Relaxed structures: Fm-3m BaSe(100) on Fm-3m BaS(100)

5 cells of BaSe(100) on 5 of BaS(100), with [03-1] along [01-3]; the film is strained by −3.4% and −3.4% in the plane and +1.2% along its normal. The learned potential PET-MAD placed the film on the substrate, for up to three pairs of terminations. DFT then relaxed up to 6 Å on each side of the interface, with the rest of the substrate held and the rest of the film rigid, and the same atoms of each slab alone.

The interface (60 Ba, 30 S and 30 Se atoms), relaxed in r2SCAN+rVV10:
120
Lattice="4.517 9.034 0 -9.034 4.517 0 0 0 50.4" pbc="T T F"
Ba -2.255 2.259 7.172
S -9.032 4.519 7.179
S -4.515 4.519 7.179
S 0.002 4.519 7.179
Ba -6.772 6.776 7.172
Ba -2.255 6.776 7.172
Ba 2.262 6.776 7.172
S -4.515 9.036 7.179
S 0.002 9.036 7.179
Ba -2.255 11.293 7.172
S -2.257 2.264 10.304
Ba -9.03 4.521 10.313
Ba -4.513 4.521 10.313
Ba 0.004 4.521 10.313
S -6.774 6.781 10.304
S -2.257 6.781 10.304
S 2.26 6.781 10.304
Ba -4.513 9.038 10.313
Ba 0.004 9.038 10.313
S -2.257 11.298 10.304
S 0 0 13.521
Ba -2.259 2.259 13.521
S -4.517 4.517 13.521
S 0 4.517 13.521
Ba -6.775 6.776 13.521
Ba -2.259 6.776 13.521
Ba 2.259 6.776 13.521
S -4.517 9.034 13.521
S 0 9.034 13.521
Ba -2.258 11.293 13.521
Ba 0 0 16.715
S -2.259 2.259 16.715
Ba -4.517 4.517 16.715
Ba 0 4.517 16.715
S -6.775 6.776 16.715
S -2.259 6.776 16.715
S 2.259 6.776 16.715
Ba -4.517 9.034 16.715
Ba 0 9.034 16.715
S -2.258 11.293 16.715
S -0.009 0.025 19.915
Ba -2.281 2.244 19.921
S -4.491 4.526 19.917
Ba -6.761 6.752 19.919
Ba -2.271 6.798 19.92
Ba 2.282 6.788 19.919
S -4.541 9.023 19.912
S 0.011 9.008 19.916
Ba -2.258 11.291 19.902
S 0 4.516 19.957
S -2.262 11.29 22.94
Ba 0 4.517 22.998
Ba 0.017 0.056 23.082
S -2.325 2.247 23.106
Ba -4.461 4.503 23.085
S -6.764 6.709 23.1
S -2.265 6.843 23.102
S 2.328 6.783 23.099
Ba -4.573 9.044 23.08
Ba -0.009 8.976 23.085
Ba -3.544 1.843 26.532
Ba -6.331 5.462 26.545
Ba -2.651 8.092 26.528
Ba -5.432 11.712 26.534
Se -0.401 1.331 26.56
Se -3.16 4.947 26.558
Se 0.453 7.707 26.556
Se -5.819 8.608 26.559
Se -2.228 11.296 26.699
Ba 0.028 4.519 26.828
Ba -0.425 1.326 29.905
Se -3.567 1.819 29.883
Se 0.028 4.519 29.948
Ba -3.166 4.97 29.903
Se -6.307 5.443 29.885
Ba 0.477 7.714 29.901
Se -2.674 8.113 29.881
Ba -5.812 8.586 29.904
Ba -2.231 11.294 29.894
Se -5.413 11.737 29.881
Se -0.425 1.357 33.24
Ba -3.587 1.809 33.24
Ba 0.027 4.519 33.24
Se -3.135 4.971 33.24
Ba -6.297 5.423 33.24
Se 0.479 7.681 33.24
Ba -2.683 8.133 33.24
Se -5.845 8.585 33.24
Se -2.232 11.295 33.24
Ba -5.393 11.747 33.24
Ba -0.425 1.357 36.585
Se -3.587 1.809 36.585
Se 0.027 4.519 36.585
Ba -3.135 4.971 36.585
Se -6.297 5.423 36.585
Ba 0.479 7.681 36.585
Se -2.683 8.133 36.585
Ba -5.845 8.585 36.585
Ba -2.232 11.295 36.585
Se -5.393 11.747 36.585
Se -0.42 1.361 39.934
Ba -3.583 1.812 39.935
Ba 0.03 4.522 39.935
Se -3.13 4.975 39.934
Ba -6.293 5.426 39.935
Se 0.484 7.685 39.934
Ba -2.68 8.136 39.935
Se -5.84 8.588 39.934
Se -2.227 11.299 39.934
Ba -5.39 11.749 39.935
Ba -0.419 1.359 43.214
Se -3.579 1.812 43.23
Se 0.035 4.522 43.23
Ba -3.13 4.973 43.214
Se -6.289 5.426 43.23
Ba 0.484 7.683 43.214
Se -2.676 8.136 43.23
Ba -5.84 8.586 43.214
Ba -2.226 11.297 43.214
Se -5.386 11.75 43.23

The strained slab of Fm-3m BaSe(100) alone (30 Ba and 30 Se atoms), relaxed in r2SCAN+rVV10:
60
Lattice="4.517 9.034 0 -9.034 4.517 0 0 0 30.24" pbc="T T F"
Se -0.419 1.36 6.808
Ba -3.583 1.809 6.823
Ba 0.03 4.521 6.828
Se -3.129 4.973 6.807
Ba -6.292 5.424 6.823
Se 0.485 7.683 6.807
Ba -2.681 8.135 6.823
Se -5.84 8.587 6.807
Se -2.226 11.297 6.798
Ba -5.389 11.749 6.823
Ba -0.425 1.359 10.101
Se -3.586 1.812 10.104
Se 0.028 4.521 10.106
Ba -3.135 4.973 10.1
Se -6.296 5.424 10.104
Ba 0.48 7.683 10.101
Se -2.682 8.135 10.104
Ba -5.845 8.585 10.1
Ba -2.232 11.296 10.099
Se -5.392 11.748 10.104
Se -0.427 1.357 13.453
Ba -3.588 1.809 13.453
Ba 0.025 4.519 13.453
Se -3.137 4.971 13.453
Ba -6.298 5.422 13.453
Se 0.477 7.681 13.453
Ba -2.685 8.133 13.453
Se -5.847 8.584 13.453
Se -2.233 11.294 13.453
Ba -5.395 11.746 13.453
Ba -0.427 1.357 16.798
Se -3.588 1.809 16.798
Se 0.025 4.519 16.798
Ba -3.137 4.971 16.798
Se -6.298 5.422 16.798
Ba 0.477 7.681 16.798
Se -2.685 8.133 16.798
Ba -5.847 8.584 16.798
Ba -2.233 11.294 16.798
Se -5.395 11.746 16.798
Se -0.421 1.361 20.146
Ba -3.585 1.812 20.147
Ba 0.029 4.522 20.147
Se -3.132 4.974 20.146
Ba -6.295 5.425 20.147
Se 0.482 7.685 20.146
Ba -2.682 8.135 20.147
Se -5.842 8.588 20.146
Se -2.228 11.298 20.146
Ba -5.392 11.749 20.147
Ba -0.421 1.359 23.426
Se -3.581 1.812 23.442
Se 0.033 4.522 23.442
Ba -3.131 4.972 23.426
Se -6.291 5.425 23.442
Ba 0.482 7.683 23.426
Se -2.677 8.136 23.442
Ba -5.841 8.586 23.426
Ba -2.228 11.296 23.426
Se -5.388 11.749 23.442
